Relaxed surfaces of PdPo (P63/mmc)

Miller indices refer to the conventional cell with roughly a = 4.3 Å, c = 5.8 Å. A slab's termination, or an adsorbate's site, needn't be the most stable one. Unless it was free, the lattice is the bulk crystal's, which may come from another functional.

A (10-10) slab (8 Pd and 8 Po atoms), relaxed in r2SCAN:
16
Lattice="4.3434 0 0 0 5.7502 0 0 0 28.0922" pbc="T T F"
Po 0 4.313 7.279
Pd 2.172 2.884 8.472
Pd 2.172 5.741 8.472
Po 0 1.438 9.571
Po 2.172 4.313 10.983
Pd 0 2.876 12.156
Pd 0 5.749 12.156
Po 2.172 1.438 13.372
Po 0 4.313 14.72
Pd 2.172 0.001 15.936
Pd 2.172 2.874 15.936
Po 0 1.438 17.109
Po 2.172 4.313 18.521
Pd 0 0.009 19.62
Pd 0 2.866 19.62
Po 2.172 1.438 20.813

A (11-22) slab (14 Pd and 14 Po atoms), relaxed in r2SCAN:
28
Lattice="7.2062 0 0 0 7.523 0 0 0 26.4303" pbc="T T F"
Po 1.297 4.953 7.918
Po 4.408 6.169 7.943
Pd 5.616 3.916 9.031
Pd 2.191 7.439 9.003
Pd 6.763 6.437 9.264
Po 3.353 2.486 9.646
Po 7.007 1.557 9.699
Pd 4.571 0.066 10.622
Pd 1.016 4.044 10.577
Po 5.757 5.117 11.619
Po 2.202 6.427 11.634
Pd 3.314 3.79 12.241
Pd 6.919 0.24 12.263
Po 4.426 1.37 13.215
Po 0.823 2.711 13.215
Pd 1.934 0.24 14.167
Pd 5.539 3.79 14.19
Po 3.096 5.117 14.811
Po 6.651 6.427 14.797
Pd 4.282 0.066 15.809
Pd 0.631 4.044 15.854
Po 1.846 1.557 16.731
Po 5.5 2.486 16.784
Pd 2.09 6.437 17.166
Pd 3.237 3.916 17.399
Pd 6.662 7.439 17.427
Po 0.35 4.953 18.512
Po 4.445 6.169 18.488

A (11-20) slab (14 Pd and 14 Po atoms), relaxed in r2SCAN:
28
Lattice="5.7502 0 0 0 7.523 0 0 0 29.5019" pbc="T T F"
Po 1.527 4.352 7.211
Pd 1.526 6.294 9.085
Po 4.401 6.322 9.148
Po 1.526 1.509 9.197
Pd 0.032 3.839 9.5
Pd 3.022 3.838 9.5
Pd 0.092 7.52 11.352
Pd 2.96 7.521 11.351
Po 4.402 2.535 11.529
Po 1.527 5.036 11.673
Po 1.528 1.273 13.568
Po 4.402 6.301 13.576
Pd 0.075 3.762 13.76
Pd 2.979 3.763 13.76
Pd 2.95 -0.001 15.742
Pd 0.104 7.522 15.742
Po 4.403 2.488 15.934
Po 1.526 4.983 15.925
Po 4.402 6.248 17.829
Po 1.527 1.227 17.973
Pd 2.968 3.764 18.15
Pd 0.085 3.763 18.15
Pd 0.147 7.446 20.002
Pd 2.907 7.446 20.002
Po 4.401 2.253 20.305
Po 1.526 4.962 20.354
Pd 4.401 4.991 20.417
Po 4.403 6.932 22.291

A (10-11) slab (20 Pd and 20 Po atoms), relaxed in r2SCAN:
40
Lattice="7.2062 0 0 -2.6179 8.283 0 0 0 30.0391" pbc="T T F"
Pd 4.315 8.235 7.669
Po 3.26 3.29 8.48
Po 1.858 7.496 8.455
Pd 2.097 0.762 8.939
Po -0.257 2.318 8.942
Pd 0.92 4.834 8.865
Po -1.473 6.33 8.929
Pd 4.51 1.471 10.339
Pd 3.278 5.552 10.287
Po 0.855 4.819 11.684
Po 2.139 0.697 11.757
Pd -0.306 2.186 11.825
Pd -1.593 6.335 11.796
Po 4.43 3.689 12.149
Po 3.122 7.82 12.068
Pd 1.953 2.92 13.515
Pd 0.665 7.028 13.475
Po -0.521 2.121 14.729
Po -1.816 6.249 14.713
Pd 2.965 7.766 14.979
Pd 4.255 3.626 15.061
Po 3.153 0.989 15.31
Po 1.83 5.144 15.326
Pd 0.679 0.189 16.524
Pd -0.651 4.365 16.564
Po 2.79 7.703 17.89
Po 4.098 3.573 17.972
Pd 2.938 0.923 18.214
Pd 1.607 5.057 18.243
Po 0.492 2.413 18.282
Po -0.841 6.574 18.355
Pd 5.328 1.638 19.7
Pd 3.943 5.84 19.752
Po 2.889 0.792 21.097
Pd 0.535 2.348 21.1
Po 1.487 5.062 21.11
Pd -0.906 6.558 21.174
Po 5.363 3.897 21.584
Po 3.96 8.102 21.559
Pd 2.905 3.157 22.37
